Relaxed surfaces of In2KCsSb8 (P2)

Miller indices refer to the conventional cell with roughly a = 11.9 Å, b = 5.1 Å, c = 7.8 Å, beta = 105.7°. A slab's termination, or an adsorbate's site, needn't be the most stable one. Unless it was free, the lattice is the bulk crystal's, which may come from another functional.

A (001) slab (4 Cs, 8 In, 4 K and 32 Sb atoms), relaxed in r2SCAN+rVV10:
48
Lattice="10.2821 0 0 0 11.8652 0 0 0 31.5093" pbc="T T F"
Cs 3.121 7.037 8.289
K 0.543 1.209 8.732
Sb 4.458 9.895 10.533
Sb 9.61 9.958 10.546
Sb 3.226 0.525 10.72
Sb 1.822 3.978 10.671
Sb 7.153 3.965 10.691
Sb 8.208 0.522 10.771
Sb 0.483 6.429 10.783
Sb 5.816 6.413 10.758
In 5.167 2.266 11.933
In 2.537 8.164 11.942
In 7.75 8.177 11.908
In 10.211 2.214 12.097
Sb 0.576 9.944 13.092
Sb 5.704 9.875 13.081
Sb 3.167 3.97 13.194
Sb 1.963 0.498 13.292
Sb 7 0.474 13.342
Sb 8.283 4.011 13.31
Sb 4.485 6.429 13.287
Sb 9.639 6.469 13.389
Cs 3.069 9.152 15.75
K 5.781 3.233 15.75
K 0.64 3.303 15.759
Cs 8.21 9.25 15.759
Sb 4.498 0.067 18.121
Sb 9.626 0.107 18.222
Sb 3.142 2.525 18.2
Sb 7.104 6.039 18.217
Sb 1.859 6.063 18.167
Sb 8.308 2.567 18.316
Sb 0.563 8.527 18.428
Sb 5.717 8.457 18.417
In 5.07 4.322 19.412
In 0.026 4.271 19.576
In 2.609 10.225 19.601
In 7.678 10.237 19.568
Sb 5.624 0.107 20.726
Sb 3.067 6.014 20.738
Sb 0.675 0.124 20.751
Sb 2.012 2.571 20.818
Sb 6.963 2.558 20.838
Sb 8.367 6.011 20.79
Sb 4.469 8.444 20.963
Sb 9.599 8.507 20.976
K 5.684 5.328 22.777
Cs 8.262 11.364 23.22

A (001) slab (2 Cs, 4 In, 2 K and 16 Sb atoms), relaxed in r2SCAN+rVV10 with the first 8 atoms held:
24
Lattice="5.1411 0 0 0 11.8652 0 0 0 29.1767" pbc="T T F"
In 5.119 2.179 11.972
In 2.589 8.111 11.972
Sb 0.568 9.862 13.076
Sb 3.149 3.902 13.247
Sb 1.919 0.438 13.278
Sb 4.475 6.371 13.422
K 0.636 3.268 15.755
Cs 3.07 9.201 15.755
Cs 3.078 6.997 8.203
K 0.595 1.241 8.48
Sb 4.485 9.842 10.498
Sb 1.929 3.924 10.638
Sb 3.151 0.443 10.686
Sb 0.559 6.36 10.838
Sb 4.543 0.021 18.019
Sb 3.198 2.482 18.038
Sb 1.927 6.003 17.977
Sb 0.598 8.453 18.293
In 0 4.261 19.371
In 2.615 10.217 19.542
Sb 0.586 0.074 20.615
Sb 1.96 2.536 20.597
Sb 3.133 5.925 20.567
Sb 4.487 8.401 20.814
